Relaxed structures from a DFT study of a Si dangling bond (backed by two Si and one Ge, a model of the Pb1 centre) near the interface of SiO2 on Si0.75Ge0.25(001) strained to Si

They can include metastable forms and reference structures, such as a clean host or a free molecule. Learned potentials proposed many of the starting structures, and made any amorphous part.

A reaction's end (FGe20H6O69Si113, net moment 1 μB), relaxed in r2SCAN:
209
Lattice="10.8886 0 0 0 10.8886 0 0.5327 0.1803 30.2467" pbc="T T T"
O 2.813 8.209 0.146
O 8.326 2.719 0.246
Si 4.413 4.114 0.644
Si 1.657 7.112 0.589
Si 3.936 9.331 0.62
Si 1.284 1.299 0.712
Si 9.145 9.113 0.741
Si 7.253 1.573 0.764
Si 9.44 3.792 0.829
Si 7.454 7.39 0.751
Si 2.814 5.423 1.835
Si 5.581 8.215 1.931
Si 2.829 0.052 1.963
Si 8.319 5.536 1.96
Si 0.097 8.213 1.961
Si 5.687 2.773 2.06
Si 8.296 10.858 2.091
Si 0.046 2.626 2.174
Si 4.203 6.787 3.247
Si 4.213 1.412 3.323
Si 1.501 4.087 3.312
Si 1.47 9.566 3.335
Si 7.001 4.164 3.393
Si 9.699 6.817 3.368
Si 6.85 9.562 3.399
Si 9.614 1.29 3.512
Si 2.869 8.182 4.641
Si 2.873 2.772 4.702
Ge 5.531 5.459 4.734
Si 8.294 8.197 4.7
Ge 5.506 0.03 4.782
Si 8.31 2.767 4.771
Ge 0.138 5.423 4.752
Ge 0.124 10.833 4.833
Ge 1.516 1.409 6.143
Si 4.187 4.091 6.146
Ge 1.533 6.848 6.118
Ge 6.941 6.851 6.135
Si 4.15 9.509 6.129
Ge 6.926 1.421 6.165
Si 9.659 4.07 6.168
Si 9.605 9.489 6.179
Si 11.008 2.738 7.548
Si 5.542 2.767 7.537
Si 8.298 5.438 7.508
Si 2.863 5.459 7.528
Si 5.538 8.204 7.517
Si 10.999 8.164 7.518
Si 2.84 10.883 7.519
Si 8.287 10.897 7.534
Si 4.179 1.391 8.859
Si 9.629 1.381 8.905
Si 1.505 4.085 8.881
Si 6.942 4.092 8.886
Si 4.197 6.842 8.898
Si 9.647 6.799 8.866
Si 1.469 9.527 8.874
Si 6.909 9.546 8.881
Si 8.289 8.169 10.199
Si 2.868 2.748 10.252
Si 8.288 2.754 10.281
Ge 5.563 5.446 10.275
Ge 10.997 5.417 10.265
Si 2.841 8.213 10.261
Ge 5.518 10.92 10.258
Ge 10.986 10.872 10.281
Si 9.586 9.481 11.625
Ge 1.52 1.385 11.667
Ge 6.88 1.424 11.696
Si 4.2 4.077 11.671
Si 9.647 4.071 11.69
Ge 1.504 6.814 11.666
Ge 6.968 6.841 11.675
Si 4.151 9.582 11.669
Si 11.023 2.725 13.041
Si 10.93 8.134 13
Si 5.544 8.243 12.971
Si 8.216 10.823 12.971
Si 5.505 2.788 13.141
Si 2.9 5.443 13.05
Si 8.324 5.441 13.074
Si 2.845 10.922 13.124
Si 9.601 1.28 14.243
Si 4.262 6.895 14.349
Si 1.409 9.463 14.322
Si 1.537 4.07 14.393
Si 6.86 9.532 14.406
Si 6.949 4.141 14.46
Si 9.637 6.816 14.47
Si 4.155 1.435 14.561
Si 8.32 2.645 15.648
Si 10.886 10.767 15.62
Si 2.799 8.164 15.675
Ge 11.067 5.433 15.8
Ge 5.763 5.741 15.815
Si 8.25 8.216 15.776
Si 2.99 2.999 15.947
Ge 5.556 10.915 15.883
O 1.006 0.912 16.387
Si 9.988 3.643 16.887
Si 7.271 1.157 17.123
Si 4.206 4.619 17.071
Si 1.812 6.585 17.099
Si 3.958 9.597 17.085
Si 9.38 9.744 17.082
O 2.249 2.701 17.431
Si 0.738 2.089 17.481
Ge 6.946 7.165 17.488
O 3.046 5.649 17.63
O 8.345 10.907 17.63
H 3.031 10.521 17.797
O 5.048 4.022 18.335
O 6.768 1.993 18.431
O 1.102 7.288 18.391
O 9.901 8.932 18.424
Si 5.344 8.553 18.609
O 11.185 1.336 18.838
Si 6.333 3.405 19.087
O 7.618 4.42 19.113
F 0.726 4.494 19.133
Si 10.626 7.677 19.145
O 9.66 6.329 19.176
H 10.861 5.028 19.309
Si 8.037 5.985 19.346
O 5.933 9.845 19.461
O 4.75 7.52 19.748
Si 10.897 1.233 20.414
O 5.851 3.138 20.591
O 9.297 1.143 20.736
O 11.013 8.095 20.653
O 7.775 6.303 20.931
O 0.667 10.724 20.928
O 4.659 0.813 21.001
Si 5.617 10.406 20.956
O 0.635 2.52 21.122
O 3.256 2.988 21.225
Si 4.551 7.66 21.356
Si 4.72 2.37 21.452
Si 10.911 9.402 21.604
O 7.014 10.852 21.615
O 3.04 7.209 21.712
O 1.554 4.917 21.792
O 4.867 9.204 21.758
Si 8.575 0.211 21.858
Si 1.807 3.3 21.896
O 9.331 9.667 21.869
O 5.559 6.705 22.175
Si 7.048 6.125 22.382
Si 2.355 6.052 22.614
O 7.008 4.571 22.854
O 5.223 2.558 22.984
O 0.784 9.136 22.992
O 8.759 0.92 23.29
O 1.707 2.738 23.405
O 3.541 5.256 23.376
O 7.761 6.981 23.56
O 1.417 6.715 23.743
Si 6.232 3.515 23.82
H 2.151 3.2 24.124
Si 0.694 8.08 24.208
O 10.057 7.734 24.526
O 7.243 2.569 24.648
Si 8.109 1.206 24.731
O 5.393 4.365 24.916
Si 3.973 5.123 24.916
Si 8.598 7.226 24.926
O 7.184 10.82 25.162
O 1.38 8.704 25.511
O 2.797 4.212 25.573
O 4.083 6.578 25.591
O 8.704 5.819 25.738
O 9.339 1.441 25.753
O 7.958 8.377 25.881
O 5.441 8.847 25.972
H 2.88 10.64 26.145
Si 6.891 9.568 26.157
O 0.768 2.715 26.397
Si 4.554 7.679 26.681
Si 2.168 9.479 26.687
Si 10.166 2.252 26.872
Si 2.048 3.583 26.861
O 9.354 3.621 27.207
Si 8.966 5.2 27.213
O 3.248 8.41 27.301
O 3.118 2.626 27.599
O 5.279 4.181 27.665
O 6.945 10.192 27.66
O 1.641 4.809 27.822
O 5.412 6.864 27.798
O 1.108 9.989 27.8
O 10.186 6.045 27.9
O 5.389 1.469 27.962
O 10.356 1.216 28.11
O 7.607 5.371 28.064
Si 4.577 2.834 28.258
Si 6.027 5.464 28.347
Si 6.162 0.25 28.717
Si 0.577 5.556 28.777
Si 11.024 10.794 28.809
O 9.914 9.768 29.409
O 1.367 6.765 29.503
O 5.097 10.217 29.523
H 7.706 7.338 29.562
O 7.222 0.95 29.706
O 4.436 3.119 29.848
O 10.905 4.482 29.838
H 2.34 2.423 29.969
O 5.78 5.371 29.953
O 0.949 0.365 30.123

A reaction's end (FGe20H6O69Si113, net moment 1 μB), relaxed in r2SCAN:
209
Lattice="10.8886 0 0 0 10.8886 0 0.5327 0.1803 30.2467" pbc="T T T"
O 2.816 8.21 0.143
O 8.332 2.722 0.241
Si 4.405 4.125 0.638
Si 1.656 7.115 0.583
Si 3.939 9.331 0.617
Si 1.286 1.299 0.706
Si 7.456 7.394 0.75
Si 9.148 9.117 0.738
Si 7.254 1.579 0.756
Si 9.445 3.795 0.825
Si 2.81 5.428 1.838
Si 5.583 8.218 1.932
Si 2.833 0.055 1.959
Si 8.324 5.54 1.957
Si 0.099 8.217 1.959
Si 5.689 2.784 2.05
Si 8.295 10.863 2.087
Si 0.049 2.626 2.171
Si 4.204 6.791 3.248
Si 4.218 1.419 3.318
Si 1.501 4.088 3.313
Si 1.474 9.571 3.332
Si 7.004 4.169 3.389
Si 9.701 6.821 3.368
Si 6.853 9.566 3.399
Si 9.615 1.294 3.51
Si 2.872 8.189 4.643
Si 2.878 2.776 4.702
Ge 5.534 5.464 4.733
Si 8.297 8.203 4.702
Ge 5.51 0.038 4.781
Si 8.313 2.773 4.77
Ge 0.139 5.427 4.754
Ge 0.127 10.838 4.831
Ge 1.52 1.412 6.143
Si 4.191 4.097 6.147
Ge 1.536 6.853 6.119
Ge 6.943 6.857 6.137
Si 4.154 9.517 6.131
Ge 6.931 1.429 6.165
Si 9.66 4.075 6.173
Si 9.611 9.495 6.181
Si 11.015 2.742 7.55
Si 5.549 2.775 7.539
Si 8.299 5.447 7.514
Si 2.868 5.466 7.53
Si 5.541 8.211 7.52
Si 11.005 8.171 7.522
Si 2.841 10.887 7.524
Si 8.293 10.906 7.535
Si 4.182 1.4 8.857
Si 9.64 1.385 8.91
Si 1.509 4.093 8.883
Si 6.945 4.102 8.896
Si 4.2 6.849 8.903
Si 9.651 6.809 8.871
Si 1.476 9.527 8.886
Si 6.915 9.556 8.881
Si 8.295 8.183 10.205
Si 2.878 2.76 10.252
Si 8.305 2.767 10.283
Ge 11.002 5.427 10.267
Ge 5.563 5.458 10.286
Si 2.845 8.211 10.279
Ge 5.518 10.927 10.254
Ge 10.993 10.873 10.293
Si 9.594 9.482 11.644
Ge 1.533 1.395 11.664
Ge 6.888 1.436 11.679
Si 4.197 4.092 11.686
Si 9.658 4.086 11.702
Ge 1.504 6.806 11.69
Ge 6.973 6.858 11.679
Si 4.163 9.586 11.675
Si 11.047 2.738 13.041
Si 10.929 8.123 13.03
Si 5.557 8.256 12.989
Si 8.204 10.835 12.965
Si 5.535 2.805 13.127
Si 2.888 5.432 13.092
Si 8.33 5.465 13.08
Si 2.856 10.931 13.12
Si 9.603 1.304 14.214
Si 1.414 9.475 14.321
Si 4.262 6.907 14.356
Si 6.88 9.546 14.429
Si 4.207 1.439 14.529
Si 1.544 4.038 14.456
Si 6.961 4.173 14.47
Si 9.621 6.816 14.52
Si 8.327 2.652 15.598
Si 10.868 10.789 15.586
Si 2.821 8.205 15.677
Ge 11.065 5.416 15.823
Ge 5.754 5.76 15.831
Si 8.259 8.25 15.83
Ge 5.593 10.953 15.892
Si 3.07 2.95 15.958
O 0.979 1.009 16.258
Si 7.305 1.229 17.132
Si 4.189 4.637 17.082
Si 1.803 6.635 17.071
Si 3.951 9.664 17.077
Si 9.405 9.804 17.118
Si 0.926 1.98 17.543
O 2.484 2.466 17.47
Ge 6.893 7.21 17.496
Si 10.561 3.925 17.591
O 3.002 5.649 17.61
O 8.37 10.977 17.646
H 2.998 10.587 17.751
H 9.166 3.734 18.006
O 6.786 2.089 18.414
O 4.989 4.057 18.377
O 1.074 7.322 18.357
O 9.961 9.044 18.464
Si 5.295 8.59 18.607
O 0.446 1.093 18.812
F 0.471 4.534 18.87
Si 6.291 3.461 19.115
O 9.546 6.48 19.115
Si 10.614 7.714 19.145
O 7.513 4.533 19.185
Si 7.978 6.088 19.381
O 5.925 9.854 19.465
O 4.688 7.556 19.74
Si 10.973 1.148 20.389
O 5.836 3.117 20.608
O 9.368 1.077 20.69
O 11.035 8.094 20.66
O 4.675 0.785 21.049
O 0.673 2.522 20.963
O 7.775 6.395 20.979
Si 5.645 10.39 20.975
O 0.744 10.703 21.038
O 3.258 2.949 21.251
Si 4.528 7.66 21.356
Si 4.723 2.345 21.481
O 7.062 10.833 21.587
O 1.579 4.921 21.684
O 3.015 7.237 21.736
Si 10.951 9.368 21.654
Si 8.619 0.2 21.845
Si 1.784 3.303 21.827
O 4.913 9.182 21.783
O 9.376 9.659 21.924
O 5.509 6.653 22.142
Si 7.013 6.135 22.395
Si 2.34 6.029 22.579
O 7.012 4.571 22.843
O 5.233 2.545 23.007
O 0.814 9.071 23.042
O 8.763 0.965 23.254
O 1.566 2.776 23.338
O 3.518 5.223 23.344
O 7.649 6.992 23.616
O 1.378 6.623 23.728
Si 6.242 3.521 23.822
H 2.019 3.211 24.068
Si 0.665 7.983 24.222
O 10.01 7.658 24.464
Si 8.123 1.217 24.708
O 7.256 2.582 24.657
O 5.392 4.381 24.902
Si 3.961 5.121 24.885
Si 8.556 7.21 24.938
O 7.209 10.82 25.135
O 4.074 6.587 25.546
O 2.792 4.211 25.556
O 1.304 8.548 25.577
O 9.356 1.439 25.73
O 8.661 5.806 25.756
O 7.985 8.39 25.902
O 5.462 8.845 25.938
H 2.783 10.561 26.01
Si 6.904 9.577 26.141
O 0.77 2.721 26.383
Si 4.566 7.677 26.64
Si 2.133 9.417 26.659
Si 2.049 3.589 26.848
Si 10.172 2.247 26.859
O 9.353 3.609 27.207
Si 8.957 5.186 27.223
O 3.27 8.414 27.276
O 3.113 2.63 27.592
O 6.939 10.208 27.64
O 5.28 4.176 27.657
O 1.642 4.814 27.811
O 5.427 6.854 27.751
O 1.121 9.974 27.796
O 10.182 6.037 27.895
O 5.378 1.468 27.963
O 10.368 1.204 28.091
O 7.609 5.35 28.094
Si 4.57 2.837 28.255
Si 6.023 5.462 28.336
Si 6.162 0.254 28.71
Si 0.578 5.557 28.77
Si 11.035 10.786 28.799
O 9.921 9.767 29.405
O 1.368 6.768 29.496
O 5.109 10.213 29.523
H 7.705 7.342 29.561
O 7.225 0.956 29.696
O 4.43 3.127 29.844
O 10.914 4.484 29.836
O 5.749 5.393 29.939
H 2.34 2.428 29.967
O 0.958 0.365 30.111

A reaction's end (FGe20H6O69Si113, net moment 1 μB), relaxed in r2SCAN:
209
Lattice="10.8886 0 0 0 10.8886 0 0.5327 0.1803 30.2467" pbc="T T T"
O 2.814 8.195 0.149
O 8.326 2.708 0.241
Si 4.399 4.113 0.634
Si 1.656 7.098 0.585
Si 3.935 9.318 0.625
Si 1.284 1.275 0.707
Si 9.141 9.105 0.74
Si 7.249 1.563 0.753
Si 9.444 3.778 0.823
Si 7.451 7.379 0.752
Si 2.809 5.415 1.842
Si 5.58 8.204 1.937
Si 2.829 0.04 1.968
Si 5.682 2.768 2.046
Si 8.322 5.524 1.956
Si 0.094 8.202 1.956
Si 8.289 10.85 2.089
Si 0.046 2.608 2.168
Si 4.215 1.406 3.322
Si 1.497 4.072 3.312
Si 4.201 6.777 3.253
Si 1.468 9.555 3.335
Si 6.998 4.153 3.388
Si 9.698 6.808 3.367
Si 6.849 9.553 3.402
Si 9.611 1.281 3.512
Si 2.868 8.175 4.647
Si 2.873 2.764 4.705
Ge 5.532 5.449 4.736
Si 8.295 8.19 4.703
Si 8.309 2.76 4.773
Ge 0.136 5.414 4.754
Ge 0.122 10.824 4.834
Ge 5.507 10.913 4.785
Ge 1.514 1.401 6.145
Ge 1.532 6.839 6.123
Ge 6.941 6.844 6.139
Si 4.15 9.504 6.135
Ge 6.927 1.415 6.17
Si 4.187 4.084 6.15
Si 9.657 4.064 6.174
Si 9.606 9.482 6.184
Si 5.543 2.762 7.544
Si 8.298 5.434 7.516
Si 2.866 5.453 7.535
Si 5.54 8.199 7.523
Si 11 8.159 7.525
Si 2.84 10.879 7.526
Si 8.289 10.892 7.541
Si 11.01 2.732 7.553
Si 4.178 1.388 8.867
Si 9.631 1.377 8.914
Si 1.508 4.079 8.89
Si 6.943 4.089 8.896
Si 4.2 6.837 8.906
Si 9.647 6.797 8.876
Si 1.472 9.521 8.883
Si 6.912 9.541 8.89
Si 8.292 8.169 10.215
Si 2.874 2.746 10.266
Si 8.291 2.752 10.292
Ge 5.566 5.444 10.288
Ge 10.999 5.414 10.271
Si 2.845 8.209 10.272
Ge 5.519 10.917 10.264
Ge 10.99 10.869 10.292
Si 9.59 9.484 11.641
Ge 1.524 1.382 11.681
Ge 6.877 1.423 11.704
Si 4.206 4.076 11.691
Si 9.65 4.071 11.701
Ge 1.506 6.807 11.676
Ge 6.972 6.838 11.691
Si 4.158 9.579 11.68
Si 10.935 8.129 13.012
Si 5.55 8.243 12.988
Si 8.214 10.83 12.983
Si 11.027 2.728 13.053
Si 2.899 5.441 13.069
Si 8.331 5.439 13.092
Si 2.854 10.919 13.136
Si 5.517 2.789 13.163
Si 9.596 1.294 14.251
Si 1.418 9.456 14.33
Si 1.541 4.063 14.418
Si 4.263 6.896 14.364
Si 6.872 9.53 14.424
Si 6.965 4.14 14.491
Si 9.643 6.817 14.489
Si 4.165 1.433 14.577
Si 10.888 10.775 15.602
Si 8.355 2.664 15.699
Si 2.81 8.171 15.699
Ge 11.082 5.441 15.822
Ge 5.765 5.747 15.828
Si 8.264 8.221 15.8
Ge 5.575 10.921 15.898
Si 2.996 2.988 15.972
O 1.014 0.951 16.328
Si 10.014 3.679 16.966
Si 7.292 1.158 17.149
Si 4.215 4.611 17.083
Si 1.827 6.589 17.124
Si 3.97 9.611 17.1
Si 9.412 9.753 17.094
Si 0.743 2.071 17.475
O 2.251 2.691 17.467
Ge 6.95 7.161 17.501
O 8.367 10.906 17.65
O 3.041 5.622 17.655
H 3.038 10.538 17.805
O 5.056 4.01 18.345
O 1.125 7.238 18.442
O 9.984 8.958 18.415
O 6.781 1.987 18.46
Si 5.364 8.566 18.614
O 11.173 1.245 18.789
Si 6.348 3.407 19.101
O 7.627 4.423 19.114
O 9.626 6.397 19.182
Si 10.642 7.675 19.167
Si 8.048 5.99 19.362
O 5.963 9.862 19.456
O 4.777 7.543 19.766
Si 10.906 1.262 20.375
O 5.854 3.15 20.605
O 11.044 8.15 20.66
O 9.323 1.216 20.752
O 0.666 2.632 20.919
O 7.756 6.292 20.944
Si 5.652 10.433 20.946
O 4.658 0.817 20.987
O 0.689 10.8 20.986
O 3.266 2.978 21.273
Si 4.592 7.691 21.374
Si 4.74 2.363 21.464
O 1.618 5.015 21.592
Si 10.92 9.451 21.613
O 7.034 10.939 21.586
O 3.065 7.303 21.733
Si 1.792 3.402 21.764
O 4.95 9.225 21.777
O 9.336 9.722 21.843
Si 8.591 0.272 21.862
O 5.551 6.693 22.196
Si 7.043 6.108 22.396
Si 2.348 6.108 22.546
O 6.995 4.555 22.865
O 5.228 2.534 22.998
O 0.76 9.177 23.018
O 8.76 0.95 23.308
O 1.483 2.946 23.308
O 3.475 5.256 23.34
O 7.747 6.973 23.571
O 1.349 6.711 23.65
H 10.862 3.361 23.814
Si 6.224 3.508 23.838
H 2.051 3.277 24.02
F 10.027 3.712 24.103
Si 0.667 8.072 24.193
O 10.036 7.737 24.533
Si 8.091 1.21 24.748
O 7.206 2.563 24.696
O 5.346 4.373 24.891
Si 3.924 5.122 24.881
Si 8.582 7.219 24.937
O 7.157 10.812 25.136
O 2.752 4.185 25.52
O 1.392 8.635 25.503
O 4.027 6.571 25.57
O 9.298 1.389 25.806
O 8.671 5.827 25.765
O 7.942 8.38 25.879
O 5.422 8.83 25.94
Si 6.867 9.564 26.137
H 2.845 10.613 26.115
O 0.761 2.673 26.374
Si 4.538 7.663 26.656
Si 2.153 9.447 26.675
Si 2.028 3.563 26.832
Si 10.153 2.239 26.874
O 9.361 3.613 27.223
Si 8.96 5.188 27.221
O 3.248 8.403 27.303
O 3.112 2.625 27.571
O 6.913 10.186 27.641
O 5.28 4.164 27.651
O 1.619 4.791 27.789
O 5.412 6.841 27.755
O 1.085 9.962 27.779
O 10.176 6.038 27.912
O 5.367 1.457 27.967
O 10.374 1.219 28.126
O 7.605 5.346 28.087
Si 4.563 2.829 28.248
Si 6.021 5.451 28.333
Si 6.15 0.24 28.712
Si 0.575 5.54 28.768
Si 11.025 10.779 28.804
O 9.907 9.763 29.409
O 1.383 6.74 29.493
O 5.097 10.206 29.532
H 7.697 7.33 29.563
O 7.221 0.941 29.693
O 4.412 3.124 29.836
O 10.918 4.465 29.838
O 5.749 5.378 29.938
H 2.333 2.4 29.96
O 0.97 0.327 30.116

A reaction's end (FGe20H6O69Si113, net moment 1 μB), relaxed in r2SCAN:
209
Lattice="10.8886 0 0 0 10.8886 0 0.5327 0.1803 30.2467" pbc="T T T"
O 8.326 2.714 0.245
O 2.815 8.203 0.151
Si 4.405 4.115 0.636
Si 1.658 7.106 0.592
Si 3.938 9.325 0.624
Si 1.282 1.287 0.706
Si 9.145 9.107 0.746
Si 7.25 1.567 0.758
Si 9.439 3.785 0.833
Si 7.454 7.383 0.757
Si 2.814 5.419 1.841
Si 5.582 8.21 1.938
Si 2.828 0.046 1.965
Si 8.32 5.53 1.966
Si 0.098 8.207 1.964
Si 5.684 2.77 2.052
Si 8.293 10.854 2.092
Si 0.047 2.615 2.172
Si 4.214 1.408 3.323
Si 1.501 4.078 3.314
Si 4.204 6.782 3.254
Si 1.471 9.561 3.339
Si 6.999 4.155 3.394
Si 9.7 6.811 3.373
Si 6.852 9.557 3.404
Si 9.613 1.285 3.514
Si 2.871 8.179 4.649
Si 2.876 2.767 4.706
Ge 5.533 5.453 4.739
Si 8.297 8.194 4.706
Ge 5.508 0.028 4.786
Si 8.312 2.762 4.776
Ge 0.141 5.417 4.757
Ge 0.125 10.828 4.836
Ge 1.519 1.404 6.147
Ge 1.536 6.842 6.125
Ge 6.944 6.846 6.141
Si 4.154 9.507 6.137
Ge 6.93 1.417 6.172
Si 4.19 4.086 6.152
Si 9.662 4.066 6.176
Si 9.61 9.485 6.186
Si 5.547 2.765 7.545
Si 8.302 5.437 7.517
Si 2.869 5.455 7.537
Si 5.544 8.201 7.524
Si 11.004 8.161 7.527
Si 2.844 10.881 7.527
Si 8.293 10.894 7.542
Si 11.014 2.735 7.556
Si 4.183 1.389 8.867
Si 9.636 1.378 8.914
Si 1.512 4.08 8.892
Si 6.947 4.09 8.896
Si 4.204 6.838 8.908
Si 9.651 6.798 8.877
Si 1.476 9.523 8.884
Si 6.916 9.542 8.891
Si 8.296 8.17 10.216
Si 2.879 2.747 10.267
Si 8.296 2.753 10.291
Ge 5.571 5.445 10.289
Ge 11.003 5.416 10.271
Si 2.849 8.21 10.272
Ge 5.524 10.918 10.265
Ge 10.994 10.869 10.293
Si 9.595 9.484 11.643
Ge 1.53 1.382 11.68
Ge 6.884 1.423 11.703
Si 4.211 4.076 11.692
Si 9.655 4.072 11.7
Ge 1.51 6.809 11.675
Ge 6.977 6.838 11.692
Si 4.163 9.579 11.68
Si 11.032 2.726 13.05
Si 10.94 8.128 13.014
Si 5.555 8.244 12.989
Si 8.22 10.83 12.984
Si 2.904 5.443 13.067
Si 8.336 5.439 13.092
Si 2.859 10.918 13.136
Si 5.524 2.788 13.162
Si 9.604 1.293 14.253
Si 1.424 9.455 14.33
Si 1.545 4.063 14.411
Si 4.268 6.895 14.363
Si 6.878 9.53 14.424
Si 6.971 4.138 14.49
Si 9.647 6.815 14.491
Si 4.174 1.429 14.574
Si 10.894 10.772 15.604
Si 8.362 2.662 15.7
Si 2.814 8.169 15.699
Ge 11.086 5.436 15.822
Ge 5.773 5.747 15.824
Si 8.265 8.218 15.802
Ge 5.58 10.918 15.901
Si 3.006 2.991 15.957
O 1.02 0.941 16.34
Si 10.021 3.674 16.97
Si 7.299 1.155 17.148
Si 4.223 4.611 17.075
Si 1.831 6.585 17.122
Si 3.977 9.604 17.103
Si 9.418 9.748 17.094
Si 0.76 2.073 17.476
O 2.265 2.695 17.453
Ge 6.959 7.149 17.499
O 3.047 5.619 17.649
O 8.378 10.906 17.649
H 3.046 10.53 17.811
O 5.061 3.998 18.331
O 1.124 7.228 18.439
O 9.995 8.961 18.417
O 6.791 1.983 18.46
Si 5.366 8.544 18.613
O 0.336 1.262 18.812
Si 6.356 3.408 19.092
O 7.63 4.426 19.095
O 9.622 6.406 19.196
Si 10.647 7.673 19.17
Si 8.048 5.987 19.368
O 5.981 9.834 19.451
O 4.763 7.532 19.766
Si 10.922 1.242 20.386
O 5.864 3.157 20.597
O 9.333 1.184 20.733
O 11.065 8.15 20.658
O 4.683 0.816 20.948
O 7.673 6.341 20.915
Si 5.653 10.418 20.932
O 0.619 2.64 20.978
O 0.716 10.794 21
O 3.258 2.954 21.174
H 10.156 3.712 21.302
Si 4.734 2.362 21.426
Si 4.562 7.693 21.372
F 9.467 4.304 21.534
O 1.617 4.963 21.648
Si 10.944 9.44 21.621
O 7.041 10.895 21.588
O 3.038 7.28 21.723
Si 1.83 3.351 21.813
O 4.903 9.236 21.757
Si 8.597 0.248 21.852
O 9.361 9.71 21.855
O 5.524 6.732 22.23
Si 7.014 6.126 22.387
Si 2.344 6.086 22.562
O 6.934 4.58 22.864
O 5.189 2.538 22.971
O 0.789 9.164 23.022
O 8.761 0.951 23.288
O 1.622 2.799 23.31
O 3.493 5.261 23.35
O 7.754 6.97 23.559
O 1.351 6.695 23.672
Si 6.186 3.506 23.817
H 2.043 3.23 24.062
Si 0.676 8.065 24.198
O 10.035 7.753 24.522
O 7.2 2.561 24.645
Si 8.086 1.212 24.725
O 5.323 4.333 24.913
Si 3.921 5.122 24.894
Si 8.586 7.219 24.923
O 7.177 10.808 25.139
O 2.73 4.218 25.538
O 1.386 8.626 25.516
O 4.048 6.572 25.578
O 8.708 5.817 25.742
O 9.305 1.448 25.761
O 7.939 8.366 25.881
O 5.426 8.839 25.95
Si 6.875 9.561 26.141
H 2.842 10.611 26.105
O 0.751 2.698 26.391
Si 4.541 7.67 26.664
Si 2.152 9.449 26.675
Si 2.026 3.578 26.846
Si 10.147 2.247 26.877
O 9.352 3.623 27.221
Si 8.965 5.202 27.219
O 3.249 8.409 27.306
O 3.117 2.634 27.569
O 6.925 10.192 27.642
O 5.286 4.173 27.657
O 1.626 4.797 27.818
O 5.407 6.854 27.774
O 1.087 9.971 27.78
O 10.181 6.048 27.91
O 5.373 1.463 27.965
O 10.344 1.203 28.109
O 7.604 5.376 28.067
Si 4.568 2.836 28.248
Si 6.022 5.462 28.338
Si 6.155 0.246 28.712
Si 0.573 5.552 28.781
Si 11.018 10.781 28.801
O 9.911 9.759 29.413
O 1.374 6.756 29.504
O 5.101 10.21 29.529
H 7.705 7.334 29.568
O 7.223 0.946 29.695
O 4.418 3.128 29.837
O 10.905 4.48 29.845
O 5.766 5.376 29.944
H 2.337 2.416 29.966
O 0.959 0.352 30.107
